Relaxed surfaces of Ti5O4 (I4/m)

Miller indices refer to the conventional cell with roughly a = 6.6 Å, c = 4.1 Å. A slab's termination, or an adsorbate's site, needn't be the most stable one. Unless it was free, the lattice is the bulk crystal's, which may come from another functional.

A (001) slab (20 O and 25 Ti atoms), relaxed in r2SCAN with the first 9 atoms held:
45
Lattice="6.6583 0 0 0 6.6583 0 0 0 23.1135" pbc="T T F"
Ti 0 0 11.557
O 2.047 0.603 11.557
Ti 3.96 1.495 11.557
O 6.055 2.047 11.557
Ti 1.495 2.698 11.557
Ti 5.163 3.96 11.557
O 0.603 4.611 11.557
Ti 2.698 5.163 11.557
O 4.611 6.055 11.557
O 2.038 0.689 7.113
O 5.97 2.038 7.113
O 0.689 4.621 7.113
O 4.621 5.97 7.113
Ti 0 0 7.343
Ti 4.071 1.324 7.486
Ti 1.324 2.588 7.486
Ti 5.334 4.071 7.486
Ti 2.588 5.334 7.486
Ti 1.862 0.637 9.379
Ti 6.022 1.862 9.379
Ti 0.637 4.796 9.379
Ti 4.796 6.022 9.379
O 3.93 1.293 9.51
O 1.293 2.728 9.51
Ti 3.329 3.329 9.472
O 5.365 3.93 9.51
O 2.728 5.365 9.51
O 3.93 1.293 13.604
O 1.293 2.728 13.604
Ti 3.329 3.329 13.641
O 5.365 3.93 13.604
O 2.728 5.365 13.604
Ti 1.862 0.637 13.735
Ti 6.022 1.862 13.735
Ti 0.637 4.796 13.735
Ti 4.796 6.022 13.735
Ti 4.071 1.324 15.627
Ti 1.324 2.588 15.627
Ti 5.334 4.071 15.627
Ti 2.588 5.334 15.627
Ti 0 0 15.77
O 2.038 0.689 16.001
O 5.97 2.038 16.001
O 0.689 4.621 16.001
O 4.621 5.97 16.001

A (130) slab (20 O and 25 Ti atoms), relaxed in r2SCAN:
45
Lattice="4.2067 0 0 2.1034 10.5277 0 0 0 23.4547" pbc="T T F"
O 2.103 10.448 6.866
O 2.103 2.053 7.357
O 4.207 4.064 7.408
O 4.207 8.279 7.366
Ti 4.207 10.429 7.43
Ti 4.207 1.816 7.611
Ti 2.103 4.245 7.629
Ti 2.103 8.502 7.642
Ti 4.207 6.206 7.668
Ti 2.103 1.718 9.51
Ti 4.207 8.665 9.544
O 4.207 2.138 9.631
O 2.103 3.955 9.607
Ti 4.207 4.248 9.615
Ti 2.103 6.176 9.59
O 2.103 8.276 9.643
O 4.207 6.45 9.675
Ti 2.103 10.473 9.703
O 2.103 2.081 11.675
Ti 4.207 2.347 11.731
Ti 2.103 4.211 11.727
Ti 4.207 6.075 11.723
O 4.207 8.306 11.675
Ti 4.207 10.484 11.67
O 4.207 0.116 11.78
O 2.103 6.341 11.78
Ti 2.103 8.466 11.784
O 2.103 0.147 13.811
O 4.207 1.972 13.78
Ti 4.207 4.174 13.839
O 2.103 4.467 13.847
O 4.207 6.284 13.824
Ti 4.207 8.477 13.752
Ti 2.103 2.246 13.865
Ti 2.103 6.705 13.945
Ti 2.103 10.285 13.911
Ti 4.207 2.216 15.787
Ti 2.103 4.177 15.826
Ti 4.207 6.606 15.844
Ti 4.207 10.448 15.813
O 4.207 4.359 16.047
Ti 2.103 8.521 16.024
O 4.207 0.143 16.089
O 2.103 6.369 16.097
O 4.207 8.502 16.589

A (110) slab (12 O and 15 Ti atoms), relaxed in r2SCAN with the first 9 atoms held:
27
Lattice="4.2067 0 0 2.1034 4.7081 0 0 0 27.8643" pbc="T T F"
O 4.207 3.687 12.058
Ti 2.103 3.858 12.189
O 2.103 1.874 12.911
Ti 4.207 1.743 13.082
Ti 2.103 0 13.932
Ti 2.103 2.965 14.783
O 4.207 2.834 14.953
Ti 4.207 0.851 15.675
O 2.103 1.021 15.806
O 2.103 3.59 7.377
Ti 4.207 3.668 7.552
O 4.207 1.809 8.278
Ti 2.103 1.81 8.381
Ti 2.103 4.68 9.162
Ti 4.207 3.002 10.061
O 2.103 2.812 10.262
Ti 2.103 0.843 10.997
O 4.207 1.025 11.071
O 2.103 3.683 16.793
Ti 4.207 3.865 16.868
O 4.207 1.896 17.602
Ti 2.103 1.706 17.803
Ti 4.207 0.028 18.703
Ti 4.207 2.898 19.483
O 2.103 2.899 19.587
Ti 2.103 1.041 20.312
O 4.207 1.118 20.487

A (100) slab (32 O and 40 Ti atoms), relaxed in r2SCAN:
72
Lattice="4.2067 0 0 0 13.3166 0 0 0 28.0166" pbc="T T F"
Ti 0 0.249 7.534
O 0 2.19 7.726
O 2.103 4.259 7.946
O 0 8.919 8.007
Ti 2.103 2.207 8.197
Ti 2.103 9.013 8.273
Ti 0 4.035 8.538
Ti 0 10.844 8.722
O 2.103 10.881 8.857
Ti 2.103 12.838 9.051
O 0 6.014 9.199
Ti 2.103 5.651 9.335
O 0 12.809 9.505
O 2.103 7.685 9.749
Ti 0 8.116 9.932
Ti 0 1.603 9.96
O 2.103 1.287 10.138
Ti 2.103 9.93 10.688
Ti 2.103 3.296 10.79
Ti 0 5.042 11.112
O 2.103 5.394 11.361
O 2.103 11.977 11.355
Ti 0 12.034 11.472
O 0 7.109 11.828
Ti 2.103 7.421 11.931
O 0 0.747 11.955
Ti 2.103 0.594 12.204
Ti 0 2.706 12.618
Ti 0 9.169 12.601
O 2.103 9.479 12.719
O 2.103 2.702 12.756
O 0 4.686 13.293
O 0 11.166 13.334
Ti 2.103 4.873 13.382
Ti 2.103 11.53 13.467
Ti 0 6.686 13.957
Ti 0 13.289 14.059
Ti 2.103 8.445 14.55
Ti 2.103 1.786 14.635
O 0 1.972 14.724
O 0 8.809 14.683
O 2.103 3.957 15.261
O 2.103 10.496 15.297
Ti 0 3.953 15.399
Ti 0 10.806 15.416
Ti 2.103 6.064 15.813
O 0 5.911 16.062
Ti 2.103 12.554 16.086
O 0 12.866 16.189
Ti 0 7.941 16.544
O 2.103 1.265 16.656
O 2.103 7.997 16.662
Ti 0 1.616 16.905
Ti 2.103 3.362 17.226
Ti 2.103 10.045 17.329
O 2.103 5.371 17.879
Ti 0 5.056 18.057
Ti 0 11.859 18.085
O 2.103 12.29 18.268
O 0 7.166 18.512
Ti 2.103 1.007 18.681
O 0 0.645 18.818
Ti 2.103 7.137 18.965
O 2.103 9.094 19.16
Ti 0 9.131 19.295
Ti 0 2.623 19.478
Ti 2.103 10.962 19.744
Ti 2.103 4.451 19.819
O 0 11.056 20.009
O 2.103 2.399 20.071
O 0 4.468 20.29
Ti 0 6.41 20.483
